Relaxed crystal structures

MgNiGa (P63/mmc), no spin, relaxed in r2SCAN:
{"group": "P6_3/mmc", "cell": {"a": 4.214, "c": 5.628}, "sites": [["Mg", "2a", 0, 0, 0], ["Ga", "2c", "1/3", "2/3", 0.25], ["Ni", "2d", "1/3", "2/3", 0.75]]}

Ni2CuGa4 (P4/mmm), relaxed in r2SCAN:
{"group": "P4/mmm", "cell": {"a": 2.827, "c": 11.721}, "sites": [["Cu", "1a", 0, 0, 0], ["Ga", "2h", 0.5, 0.5, 0.1409], ["Ni", "2g", 0, 0, 0.2644], ["Ga", "2h", 0.5, 0.5, 0.3936]]}

NiGa2 (Fm-3m), no spin, relaxed in r2SCAN:
{"group": "Fm-3m", "cell": {"a": 5.626}, "sites": [["Ni", "4a", 0, 0, 0], ["Ga", "8c", 0.25, 0.25, 0.25]]}

Ni2AuIn4Ga (R-3m), relaxed in r2SCAN:
{"group": "R-3m", "cell": {"a": 4.3, "c": 28.233}, "sites": [["Ga", "3a", 0, 0, 0], ["Au", "3b", 0, 0, 0.5], ["In", "6c", 0, 0, 0.2102], ["Ni", "6c", 0, 0, 0.3071], ["In", "6c", 0, 0, 0.3973]]}

Ni2CuIn4Ga (R-3m), no spin, relaxed in r2SCAN:
{"group": "R-3m", "cell": {"a": 4.246, "c": 27.352}, "sites": [["Ga", "3a", 0, 0, 0], ["Cu", "3b", 0, 0, 0.5], ["In", "6c", 0, 0, 0.2045], ["Ni", "6c", 0, 0, 0.3074], ["In", "6c", 0, 0, 0.4008]]}

Ni3In4Ga (R-3m), relaxed in r2SCAN:
{"group": "R-3m", "cell": {"a": 4.198, "c": 27.448}, "sites": [["Ga", "3a", 0, 0, 0], ["Ni", "3b", 0, 0, 0.5], ["In", "6c", 0, 0, 0.2033], ["Ni", "6c", 0, 0, 0.3088], ["In", "6c", 0, 0, 0.4025]]}
